Relaxed surfaces of SbYTe (I4/mmm)

Miller indices refer to the conventional cell with roughly a = 4.3 Å, c = 18.2 Å. A slab's termination, or an adsorbate's site, needn't be the most stable one. Unless it was free, the lattice is the bulk crystal's, which may come from another functional.

A (001) slab (4 Sb, 4 Te and 4 Y atoms), relaxed in r2SCAN+rVV10:
12
Lattice="4.2439 0 0 0 4.2439 0 0 0 31.69" pbc="T T F"
Te 0 0 7.529
Y 2.122 2.122 8.583
Sb 2.122 0 11.167
Sb 0 2.122 11.167
Y 2.122 2.122 13.776
Te 0 0 14.701
Te 2.122 2.122 16.989
Y 0 0 17.914
Sb 2.122 0 20.523
Sb 0 2.122 20.523
Y 0 0 23.107
Te 2.122 2.122 24.161

A (110) slab (10 Sb, 10 Te and 10 Y atoms), relaxed in r2SCAN+rVV10:
30
Lattice="6.0017 0 0 -3.0009 9.3431 0 0 0 30.3043" pbc="T T F"
Sb 0.103 0 7.988
Te 3.102 3.432 9.004
Te 0.101 5.911 9.004
Y 0.101 2.803 9.389
Y 3.101 6.541 9.389
Sb 1.608 0 10.489
Sb 4.597 0 10.488
Y 3.101 2.567 12.12
Y 0.1 6.777 12.12
Te 0.1 3.572 12.237
Te 3.101 5.771 12.237
Sb 1.576 0 13.691
Sb 4.625 0 13.691
Y 0.1 2.598 15.152
Te 3.101 3.505 15.152
Te 0.1 5.838 15.152
Y 3.101 6.745 15.152
Sb 1.576 0 16.613
Sb 4.625 0 16.614
Te 0.1 3.572 18.067
Te 3.101 5.771 18.067
Y 3.101 2.567 18.185
Y 0.1 6.777 18.185
Sb 1.608 0 19.816
Sb 4.597 0 19.817
Y 0.101 2.803 20.916
Y 3.101 6.541 20.916
Te 3.102 3.432 21.3
Te 0.101 5.911 21.3
Sb 0.103 0 22.316

A (213) slab (24 Sb, 24 Te and 24 Y atoms), relaxed in r2SCAN+rVV10:
72
Lattice="9.8132 0 0 1.8353 18.8902 0 0 0 26.193" pbc="T T F"
Sb 0.14 0.847 7.557
Te 7.345 18.315 7.642
Te 6.342 8.842 7.651
Sb 10.287 7.872 8.533
Y 7.199 6.132 8.74
Y 8.096 15.595 8.737
Sb 11.076 17.228 8.726
Y 4.555 18.489 8.935
Y 3.572 8.947 8.974
Te 7.348 12.628 9.343
Sb 11.159 14.109 9.258
Te 5.105 15.605 9.331
Te 6.405 3.24 9.422
Sb 10.274 4.949 9.383
Te 4.205 6.122 9.396
Y 7.259 0.344 10.081
Y 8.121 9.717 10.112
Sb 0.532 1.887 10.2
Sb 1.446 11.278 10.228
Y 4.394 12.961 10.649
Y 3.407 3.498 10.755
Sb 1.29 8.43 11.192
Te 4.305 0.57 11.291
Te 5.191 9.988 11.252
Sb 2.289 18.017 11.279
Te 7.351 6.959 11.518
Te 8.281 16.425 11.507
Y 8.24 3.951 11.924
Y 9.117 13.386 11.876
Sb 2.157 14.946 11.895
Sb 1.28 5.561 12.061
Y 5.14 16.615 12.349
Y 4.239 7.15 12.362
Sb 2.244 12.157 12.913
Te 6.091 13.7 13.03
Te 5.213 4.259 13.072
Te 8.271 10.639 13.121
Te 7.393 1.198 13.163
Sb 1.426 2.741 13.28
Y 9.245 7.748 13.831
Y 10.179 17.174 13.844
Sb 2.391 9.337 14.132
Y 4.367 1.512 14.317
Y 5.244 10.947 14.269
Sb 3.349 18.843 14.298
Te 6.133 7.939 14.675
Te 7.038 17.363 14.686
Te 8.293 4.911 14.941
Te 9.179 14.328 14.902
Sb 3.217 15.772 14.914
Sb 2.38 6.468 15.001
Y 10.077 11.4 15.438
Y 9.09 1.937 15.544
Sb 2.224 3.62 15.965
Sb 3.139 13.012 15.993
Y 5.363 5.182 16.081
Y 6.225 14.554 16.112
Te 6.136 2.27 16.85
Te 9.279 8.776 16.797
Sb 3.21 9.949 16.81
Te 7.079 11.658 16.771
Sb 2.325 0.789 16.935
Te 10.215 18.183 16.862
Y 9.912 5.952 17.219
Y 10.765 15.299 17.258
Y 6.284 8.766 17.453
Sb 4.243 16.56 17.467
Y 7.223 18.194 17.456
Sb 3.197 7.026 17.66
Te 7.141 6.056 18.542
Sb 3.531 14.051 18.636
Te 7.974 15.474 18.551

A (112) slab (10 Sb, 10 Te and 10 Y atoms), relaxed in r2SCAN+rVV10:
30
Lattice="6.0017 0 0 0 9.8132 0 0 0 27.9941" pbc="T T F"
Te 3.001 3.289 7.739
Y 0 2.484 8.047
Sb 1.575 9.334 8.293
Sb 4.427 9.334 8.293
Te 0 5.52 8.556
Y 3.001 6.314 8.984
Y 3.001 1.534 10.497
Te 0 2.413 10.947
Sb 1.487 8.437 11.058
Sb 4.515 8.437 11.058
Te 3.001 4.6 11.471
Y 0 5.497 11.72
Y 0 0.594 13.421
Te 3.001 1.514 13.641
Sb 1.5 7.519 13.997
Sb 4.501 7.519 13.997
Te 0 3.711 14.353
Y 3.001 4.631 14.573
Y 3.001 9.542 16.275
Te 0 0.625 16.524
Sb 1.514 6.601 16.936
Sb 4.488 6.601 16.936
Te 3.001 2.812 17.047
Y 0 3.691 17.497
Y 0 8.724 19.01
Te 3.001 9.518 19.438
Sb 1.426 5.704 19.702
Sb 4.576 5.704 19.702
Y 3.001 2.741 19.947
Te 0 1.935 20.255

A (101) slab (16 Sb, 16 Te and 16 Y atoms), relaxed in r2SCAN+rVV10:
48
Lattice="4.2439 0 0 0 19.1621 0 0 0 31.8539" pbc="T T F"
Sb 0 0.036 7.586
Te 2.122 3.992 8.248
Te 0 13.655 8.32
Y 2.122 6.757 9.417
Sb 0 9.431 9.372
Y 0 16.516 9.438
Sb 2.122 19.134 9.507
Y 0 2.634 10.048
Y 2.122 12.374 10.126
Te 0 5.612 11.16
Te 2.122 15.283 11.192
Sb 2.122 9.2 11.415
Sb 0 18.687 11.859
Te 2.122 2.956 12.492
Te 0 12.569 12.506
Y 2.122 6.099 13.383
Y 0 15.702 13.438
Sb 0 8.656 13.809
Sb 2.122 18.268 13.8
Y 2.122 11.203 14.331
Y 0 1.629 14.379
Te 0 4.721 15.183
Te 2.122 14.298 15.221
Sb 2.122 8.215 15.791
Sb 0 17.709 16.063
Te 0 11.625 16.633
Te 2.122 2.04 16.671
Y 2.122 5.133 17.475
Y 0 14.721 17.523
Sb 2.122 17.268 18.045
Sb 0 7.656 18.054
Y 2.122 10.221 18.416
Y 0 0.662 18.471
Te 2.122 13.354 19.348
Te 0 3.806 19.362
Sb 2.122 7.236 19.995
Sb 0 16.723 20.439
Te 2.122 1.149 20.694
Te 0 10.64 20.662
Y 0 13.549 21.728
Y 2.122 4.127 21.806
Sb 0 6.79 22.347
Y 0 0.004 22.437
Y 2.122 9.407 22.416
Sb 2.122 16.493 22.482
Te 2.122 12.268 23.534
Te 0 2.769 23.606
Sb 2.122 6.725 24.268

A (213) slab (12 Sb, 12 Te and 12 Y atoms), relaxed in r2SCAN+rVV10 with the first 15 atoms held:
36
Lattice="9.4896 0 0 -0.949 9.7672 0 0 0 26.0738" pbc="T T F"
Te 8.541 4.2 11.162
Sb 0.949 0.553 11.281
Te 1.898 6.673 11.4
Y 4.745 7.831 12.039
Sb 3.796 0.83 12.189
Y 1.898 3.596 12.338
Te 4.745 4.753 12.977
Sb 6.643 1.106 13.097
Te 7.592 7.227 13.216
Y 0.949 8.384 13.855
Sb 0 1.383 14.004
Y 7.592 4.149 14.154
Te 0.949 5.307 14.793
Sb 2.847 1.66 14.912
Te 3.796 7.78 15.031
Sb 7.626 9.705 7.538
Te 0.059 5.501 7.615
Y 2.692 6.561 8.649
Sb 0.748 9.368 8.569
Y 0.191 2.663 8.852
Te 2.967 3.575 9.324
Te 5.645 6.121 9.424
Sb 4.769 0.068 9.552
Y 8.46 7.213 10.066
Sb 7.568 0.298 10.176
Y 5.66 3.086 10.649
Y 6.681 8.916 15.536
Sb 5.627 1.841 15.836
Y 3.82 4.778 16.039
Sb 8.738 2.218 16.744
Te 6.639 5.826 16.776
Te -0.157 8.335 16.86
Y 2.572 9.272 17.271
Y 0.103 5.328 17.528
Sb 2.122 2.436 17.572
Te 2.757 6.45 18.538

A (215) slab (14 Sb, 14 Te and 14 Y atoms), relaxed in r2SCAN+rVV10 with the first 13 atoms held:
42
Lattice="9.4896 0 0 -4.7448 10.4789 0 0 0 27.3391" pbc="T T F"
Sb 0.949 5.156 11.977
Y 1.898 8.336 12.491
Te 2.847 1.585 12.727
Sb 3.796 5.586 12.823
Te 4.745 9.587 12.92
Y 5.694 2.836 13.156
Sb 6.643 6.016 13.67
Y -1.898 9.195 14.183
Te -0.949 2.444 14.419
Sb 0 6.445 14.516
Te 0.949 10.446 14.612
Y 1.898 3.695 14.848
Sb 2.847 6.875 15.362
Te 0.048 9.407 7.597
Sb 5.597 2.993 7.821
Y 7.421 0.203 8.432
Sb -1.144 3.451 8.436
Y 0.211 6.762 9.236
Te -3.814 10.319 9.182
Sb 1.883 3.932 9.455
Te 2.96 7.821 9.54
Y 3.78 1.017 9.748
Sb 4.674 4.239 10.216
Y 5.646 7.528 10.914
Sb -1.855 4.754 11.003
Te 6.614 0.737 11.175
Te -0.965 8.723 11.245
Y 0.041 1.962 11.386
Y 3.787 10.03 15.909
Te 4.761 3.296 16.109
Te 1.949 0.779 16.216
Y -1.847 4.514 16.405
Sb 5.754 7.289 16.353
Sb -0.969 7.722 17.035
Y 4.846 0.473 17.508
Te 0.847 4.279 17.808
Te 7.565 1.736 18.138
Y 3.621 5.292 18.076
Sb 2.12 8.165 18.051
Y 0.997 1.472 18.848
Sb 4.819 8.553 18.793
Te 3.695 2.345 19.742

A (116) slab (10 Sb, 10 Te and 10 Y atoms), relaxed in r2SCAN+rVV10:
30
Lattice="6.0017 0 0 0 12.9746 0 0 0 26.6724" pbc="T T F"
Te 0 4.106 7.678
Y 3.001 4.852 8.503
Sb 1.576 7.734 9.07
Sb 4.426 7.734 9.07
Te 3.001 2.102 9.665
Y 0 10.402 10.073
Te 3.001 11.226 10.216
Y 0 2.9 10.414
Sb 1.48 5.773 11.22
Sb 4.522 5.773 11.22
Te 0 0.054 11.763
Y 3.001 8.552 11.983
Y 3.001 0.732 12.401
Te 0 9.171 12.719
Sb 1.5 3.605 13.336
Sb 4.501 3.605 13.336
Te 3.001 11.013 13.953
Y 0 6.478 14.272
Y 0 11.633 14.689
Te 3.001 7.156 14.909
Sb 1.521 1.436 15.452
Sb 4.481 1.436 15.452
Y 3.001 4.31 16.258
Te 0 8.958 16.456
Y 3.001 9.782 16.6
Te 0 5.107 17.008
Sb 1.425 12.45 17.602
Sb 4.577 12.45 17.602
Y 0 2.358 18.169
Te 3.001 3.104 18.995

A (103) slab (16 Sb, 16 Te and 16 Y atoms), relaxed in r2SCAN+rVV10:
48
Lattice="4.2439 0 0 0 22.6113 0 0 0 29.3287" pbc="T T F"
Sb 2.122 0.198 7.541
Te 0 15.393 7.848
Te 2.122 4.416 7.863
Y 0 2.487 9.108
Sb 2.122 10.1 9.161
Sb 0 21.783 9.174
Y 2.122 13.733 9.26
Y 2.122 6.611 9.885
Y 0 17.803 9.86
Sb 0 9.041 10.811
Sb 2.122 20.096 10.945
Te 0 4.833 11.131
Te 2.122 16.091 11.12
Te 2.122 1.82 11.414
Te 0 12.994 11.392
Y 2.122 11.001 12.536
Y 0 22.446 12.471
Sb 0 19.078 12.735
Sb 2.122 7.732 12.916
Y 2.122 4.354 13.396
Y 0 15.637 13.351
Te 2.122 13.674 14.484
Te 0 2.404 14.56
Sb 0 6.624 14.598
Sb 2.122 17.735 14.731
Te 0 10.684 14.844
Te 2.122 21.954 14.769
Y 0 20.004 15.932
Y 2.122 8.721 15.978
Sb 0 16.627 16.413
Sb 2.122 5.281 16.593
Y 0 13.358 16.793
Y 2.122 1.913 16.857
Te 2.122 11.364 17.937
Te 0 22.539 17.915
Te 0 8.268 18.209
Te 2.122 19.525 18.198
Sb 0 4.263 18.383
Sb 2.122 15.318 18.518
Y 0 17.747 19.444
Y 2.122 6.556 19.469
Y 0 10.626 20.069
Sb 2.122 2.576 20.154
Sb 0 14.258 20.168
Y 2.122 21.871 20.22
Te 2.122 8.966 21.481
Te 0 19.942 21.466
Sb 0 1.549 21.787

A (312) slab (16 Sb, 16 Te and 16 Y atoms), relaxed in r2SCAN+rVV10:
48
Lattice="9.8132 0 0 -3.6706 12.9085 0 0 0 25.1872" pbc="T T F"
Te 1.552 7.534 7.625
Sb -2.925 10.76 7.799
Sb 8.2 4.471 7.921
Te 5.552 1.442 7.987
Y 2.663 0.744 8.128
Y 4.386 8.419 8.514
Te 2.365 3.514 8.98
Sb 9.479 0.354 9.236
Sb 7.45 6.956 9.169
Y -0.115 9.578 9.165
Te 2.786 10.688 9.404
Y 5.41 4.08 9.611
Y 0.618 5.806 10.102
Sb 8.433 3.133 10.43
Sb 6.659 9.694 10.471
Te -0.239 12.419 10.63
Te 3.697 6.583 10.744
Y 6.488 0.494 10.834
Y 1.536 1.877 11.649
Sb 7.5 5.594 11.745
Te 0.585 8.486 11.821
Sb 5.748 12.112 11.858
Te 4.637 2.659 12.188
Y 3.664 9.483 12.155
Te 1.505 4.669 12.999
Y -1.192 10.754 13.032
Sb 6.537 8.124 13.33
Sb 8.456 1.734 13.442
Te 1.887 11.75 13.366
Y 4.606 5.451 13.538
Te 2.446 0.745 14.443
Y -0.345 6.834 14.353
Te 2.711 7.817 14.558
Sb 5.626 10.542 14.716
Sb 7.523 4.194 14.757
Y 5.525 1.522 15.086
Y 0.733 3.248 15.576
Te -0.314 9.548 15.783
Sb 8.506 0.372 16.018
Sb 6.476 6.973 15.951
Y 2.587 10.658 16.022
Te 3.777 3.814 16.208
Y -1.914 11.817 16.673
Y 3.48 6.583 17.06
Te 0.591 5.885 17.2
Sb 7.756 2.857 17.267
Sb 5.397 9.476 17.388
Te 0.92 12.702 17.562

A (314) slab (16 Sb, 16 Te and 16 Y atoms), relaxed in r2SCAN+rVV10 with the first 23 atoms held:
48
Lattice="9.8132 0 0 1.8353 13.2942 0 0 0 26.5808" pbc="T T F"
Te 7.376 12.529 11.192
Y 7.336 5.761 11.446
Sb 9.354 0.741 11.52
Sb 10.272 7.388 11.52
Y 3.395 9.015 11.593
Te 3.355 2.246 11.848
Te 6.459 8.592 12.482
Y 6.418 1.823 12.736
Sb 9.354 3.45 12.809
Sb 10.272 10.097 12.809
Y 2.478 5.077 12.883
Te 4.272 11.603 13.137
Te 5.541 4.654 13.771
Y 7.336 11.18 14.026
Sb 9.354 6.16 14.099
Sb 10.272 12.807 14.099
Y 1.56 1.139 14.173
Te 3.355 7.665 14.427
Te 4.623 0.717 15.061
Y 6.418 7.243 15.316
Sb 8.437 2.222 15.389
Sb 9.354 8.869 15.389
Y 2.478 10.496 15.463
Sb 1.835 12.614 7.537
Te 4.382 0.86 7.826
Y 7.215 0.526 9.04
Sb 0.584 1.693 8.963
Sb 10.781 8.599 8.959
Y 3.563 3.414 9.249
Te 5.262 9.976 9.159
Te 6.557 3.295 9.88
Sb 11.164 11.236 9.978
Y 4.465 12.771 10.054
Sb 10.23 4.744 10.328
Y 8.109 9.793 10.302
Te 4.262 6.184 10.446
Te 2.496 3.656 15.628
Y 1.732 6.383 16.495
Te 5.584 10.031 16.508
Y 5.394 3.392 16.716
Sb 8.576 4.923 16.714
Sb 9.379 11.796 16.729
Te 3.343 12.924 17.017
Te 4.552 6.178 17.704
Y 6.361 12.805 17.651
Y 0.838 2.36 17.766
Sb 7.601 1.245 17.948
Te 3.646 2.109 19.024

A (101) slab (8 Sb, 8 Te and 8 Y atoms), relaxed in r2SCAN+rVV10 with the first 10 atoms held:
24
Lattice="4.2439 0 0 -2.1219 9.5811 0 0 0 31.0736" pbc="T T F"
Te 2.122 2.966 12.569
Y 2.122 6.104 13.281
Sb 0 8.641 13.858
Y 0 1.598 14.434
Te 0 4.735 15.147
Sb 2.122 8.171 15.927
Te 2.122 2.026 16.707
Y 2.122 5.164 17.42
Sb 0 7.701 17.996
Y 0 0.658 18.573
Sb 0 0.115 7.607
Te 2.122 4.032 8.322
Y 2.122 6.919 9.382
Sb 0 9.53 9.525
Y 0 2.652 10.091
Te 0 5.645 11.092
Sb 2.122 9.1 11.866
Te 0 3.844 19.345
Sb 2.122 7.227 20.382
Te 2.122 1.181 20.744
Y 2.122 4.143 21.713
Y 0 0.006 22.477
Sb 0 6.991 22.488
Te 0 2.848 23.563
